Relaxed surfaces of Ta3O2 (P4/mmm)

Miller indices refer to the conventional cell with roughly a = 4.2 Å, c = 4.1 Å. A slab's termination, or an adsorbate's site, needn't be the most stable one. Unless it was free, the lattice is the bulk crystal's, which may come from another functional.

A (001) slab (8 O and 12 Ta atoms), relaxed in r2SCAN with the first 10 atoms held:
20
Lattice="4.1331 0 0 0 4.1331 0 0 0 29.7028" pbc="T T F"
O 2.067 0 11.679
O 0 2.067 11.679
Ta 2.067 2.067 11.679
Ta 2.067 0 13.794
Ta 0 2.067 13.794
O 2.067 0 15.909
O 0 2.067 15.909
Ta 2.067 2.067 15.909
Ta 2.067 0 18.023
Ta 0 2.067 18.023
O 2.067 0 7.472
O 0 2.067 7.472
Ta 2.067 2.067 7.571
Ta 2.067 0 9.541
Ta 0 2.067 9.541
O 2.067 0 20.129
O 0 2.067 20.129
Ta 2.067 2.067 20.205
Ta 2.067 0 22.201
Ta 0 2.067 22.201

A (100) slab (8 O and 12 Ta atoms), relaxed in r2SCAN with the first 10 atoms held:
20
Lattice="4.1331 0 0 0 4.2294 0 0 0 29.3658" pbc="T T F"
O 2.067 0 11.583
Ta 2.067 2.115 11.583
O 0 0 13.65
Ta 2.067 0 13.65
Ta 0 2.115 13.65
O 2.067 0 15.716
Ta 2.067 2.115 15.716
O 0 0 17.783
Ta 2.067 0 17.783
Ta 0 2.115 17.783
O 2.067 0 7.393
Ta 2.067 2.115 7.617
Ta 2.067 0 9.452
Ta 0 2.115 9.458
O 0 0 9.603
O 2.067 0 19.831
Ta 2.067 2.115 20.017
Ta 2.067 0 21.841
Ta 0 2.115 21.924
O 0 0 22.397

A (111) slab (12 O and 18 Ta atoms), relaxed in r2SCAN:
30
Lattice="5.8451 0 0 2.9225 5.1409 0 0 0 29.3261" pbc="T T F"
O 8.67 5.138 7.648
Ta 2.823 3.486 8.726
Ta 1.418 0.926 8.766
Ta 4.232 0.928 8.764
O 4.243 2.602 9.911
O 7.25 2.601 9.912
Ta 5.746 1.773 11.045
Ta 4.303 4.423 10.982
Ta 7.187 4.425 10.98
O 1.357 0.975 12.274
O 4.288 0.976 12.273
Ta 2.823 0.156 13.462
Ta 4.305 2.706 13.493
Ta 7.186 2.706 13.493
O 4.284 4.467 14.663
O 7.207 4.467 14.663
Ta 1.341 1.086 15.833
Ta 4.305 1.087 15.833
Ta 2.823 3.637 15.864
O 4.288 2.817 17.053
O 7.202 2.817 17.052
Ta 5.746 2.02 18.281
Ta 4.265 4.509 18.347
Ta 7.225 4.51 18.344
O 1.405 1.191 19.414
O 4.243 1.191 19.415
Ta 2.823 0.306 20.6
Ta 4.232 2.865 20.562
Ta 7.263 2.867 20.56
O 5.748 3.795 21.678

A (221) slab (32 O and 48 Ta atoms), relaxed in r2SCAN with the first 26 atoms held:
80
Lattice="5.8451 0 0 0 17.8987 0 0 0 25.9493" pbc="T T F"
O 1.461 2.566 11.593
O 4.384 2.566 11.593
Ta 0 7.041 11.593
O 1.461 11.515 11.593
O 4.384 11.515 11.593
Ta 2.923 15.99 11.593
Ta 1.461 4.565 12.284
Ta 4.384 4.565 12.284
Ta 1.461 13.514 12.284
Ta 4.384 13.514 12.284
Ta 2.923 2.089 12.975
O 1.461 6.563 12.975
O 4.384 6.563 12.975
Ta 0 11.038 12.975
O 1.461 15.513 12.975
O 4.384 15.513 12.975
Ta 1.461 8.562 13.665
Ta 4.384 8.562 13.665
Ta 1.461 17.511 13.665
Ta 4.384 17.511 13.665
O 1.461 1.611 14.356
O 4.384 1.611 14.356
Ta 2.923 6.086 14.356
O 1.461 10.561 14.356
O 4.384 10.561 14.356
Ta 0 15.036 14.356
O 0.344 0.385 7.482
O 2.56 9.482 7.5
Ta 3.058 4.106 7.742
Ta 4.669 1.727 8.07
Ta 4.081 10.802 8.07
Ta 1.934 1.547 8.432
O 4.877 3.785 8.44
Ta 1.017 10.572 8.506
O 4.161 12.712 8.582
O 1.546 3.52 8.88
Ta 2.919 8.14 8.901
Ta 0.019 17.009 8.93
O 1.204 12.483 8.991
Ta 4.194 14.451 9.538
Ta 4.523 5.578 9.555
Ta 1.808 5.474 9.731
Ta 1.283 14.371 9.699
O 4.568 7.566 10.057
O 4.242 16.479 10.091
Ta 0.011 3.053 10.207
Ta 2.919 12.011 10.209
O 1.62 7.429 10.316
O 1.309 16.36 10.342
Ta 4.643 9.679 10.45
Ta 4.165 0.695 10.509
Ta 1.35 0.547 10.908
Ta 1.566 9.514 10.896
Ta 4.273 12.58 15.041
Ta 4.488 3.613 15.053
Ta 1.242 12.432 15.44
Ta 1.72 3.448 15.5
O 4.542 5.697 15.633
O 4.232 14.665 15.607
Ta 5.841 1.115 15.74
Ta 2.934 10.074 15.742
O 1.646 5.561 15.892
O 1.32 14.547 15.859
Ta 4.731 7.653 16.218
Ta 4.205 16.654 16.25
Ta 1.601 7.549 16.395
Ta 1.271 16.574 16.411
O 4.126 0.643 16.958
Ta 5.842 4.987 17.049
Ta 2.941 14.017 17.02
O 4.468 9.607 17.069
O 1.238 0.415 17.367
Ta 3.94 2.555 17.443
O 1.955 9.341 17.509
Ta 4.857 11.58 17.517
Ta 1.158 2.325 17.879
Ta 1.746 11.4 17.879
Ta 0.135 9.02 18.208
O 5.483 3.645 18.45
O 3.267 12.742 18.467
